Relaxed surfaces of AlGaF6 (R-3)

Miller indices refer to the conventional cell with roughly a = 5.0 Å, c = 12.7 Å. A slab's termination, or an adsorbate's site, needn't be the most stable one. Unless it was free, the lattice is the bulk crystal's, which may come from another functional.

A (01-12) slab with CO added as an adsorbate (Al6CF36Ga6O), relaxed in r2SCAN with the first 34 atoms held:
50
Lattice="4.9036 5.1181 0 -4.9036 5.1181 0 0 0 24.4692" pbc="T T F"
F -4.39 5.436 5.736
F 0.514 5.436 5.736
F -1.094 1.903 7.001
F -1.525 4.48 7.04
F 3.378 4.48 7.04
F -1.094 7.021 7.001
Al -0.031 0.417 7.308
Al -0.031 5.535 7.308
Ga -2.453 2.995 7.59
Ga 2.451 2.995 7.59
F 1.383 1.511 7.803
F 0.927 4.016 7.811
F 1.383 6.629 7.803
F 0.927 9.134 7.811
F -0.505 5.637 9.13
F 4.398 5.637 9.13
F -1.84 3.088 9.319
F -1.84 8.206 9.319
F 1.018 2.169 10.571
F -3.398 4.677 10.588
F 1.506 4.677 10.588
F 1.018 7.287 10.571
Ga 0 0.63 10.985
Al -2.452 3.189 10.985
Al 2.452 3.189 10.985
Ga 0 5.748 10.985
F -1.506 1.702 11.381
F -1.018 4.21 11.398
F 3.886 4.21 11.398
F -1.506 6.82 11.381
F -3.064 3.291 12.65
F 1.84 3.291 12.65
F 0.505 0.741 12.839
F 0.505 5.86 12.839
F -0.947 7.479 14.042
F 3.465 4.927 14.052
F -0.957 2.392 14.191
F -1.449 4.903 14.191
Ga -2.49 3.399 14.373
Ga 2.448 3.407 14.45
Al -0.025 0.842 14.61
Al -0.013 5.998 14.611
F 1.445 1.887 14.905
F 0.999 4.509 14.937
F 1.499 7.031 14.943
F -3.877 4.457 14.967
F -0.593 0.843 16.2
F -0.57 6.198 16.195
C 3.072 3.473 16.553
O 3.268 3.495 17.652

A (01-12) slab with CO added as an adsorbate (Al6CF36Ga6O), relaxed in r2SCAN with the first 34 atoms held:
50
Lattice="4.9036 5.1181 0 -4.9036 5.1181 0 0 0 24.4692" pbc="T T F"
F -4.39 5.436 5.736
F 0.514 5.436 5.736
F -1.094 1.903 7.001
F -1.525 4.48 7.04
F 3.378 4.48 7.04
F -1.094 7.021 7.001
Al -0.031 0.417 7.308
Al -0.031 5.535 7.308
Ga -2.453 2.995 7.59
Ga 2.451 2.995 7.59
F 1.383 1.511 7.803
F 0.927 4.016 7.811
F 1.383 6.629 7.803
F 0.927 9.134 7.811
F -0.505 5.637 9.13
F 4.398 5.637 9.13
F -1.84 3.088 9.319
F -1.84 8.206 9.319
F 1.018 2.169 10.571
F -3.398 4.677 10.588
F 1.506 4.677 10.588
F 1.018 7.287 10.571
Ga 0 0.63 10.985
Al -2.452 3.189 10.985
Al 2.452 3.189 10.985
Ga 0 5.748 10.985
F -1.506 1.702 11.381
F -1.018 4.21 11.398
F 3.886 4.21 11.398
F -1.506 6.82 11.381
F -3.064 3.291 12.65
F 1.84 3.291 12.65
F 0.505 0.741 12.839
F 0.505 5.86 12.839
F 3.499 4.896 14.133
F -0.933 7.475 14.124
F -0.942 2.377 14.168
F -1.424 4.889 14.18
Ga -2.471 3.39 14.375
Ga 2.45 3.392 14.418
Al 0.01 0.847 14.637
Al 0.012 5.97 14.637
F 1.497 1.881 14.896
F 1.038 4.479 14.924
F 1.515 7.02 14.94
F -3.846 4.461 14.976
F -0.515 0.934 16.23
F -0.504 6.079 16.231
O 3.032 3.482 16.54
C -1.4 8.613 17.571
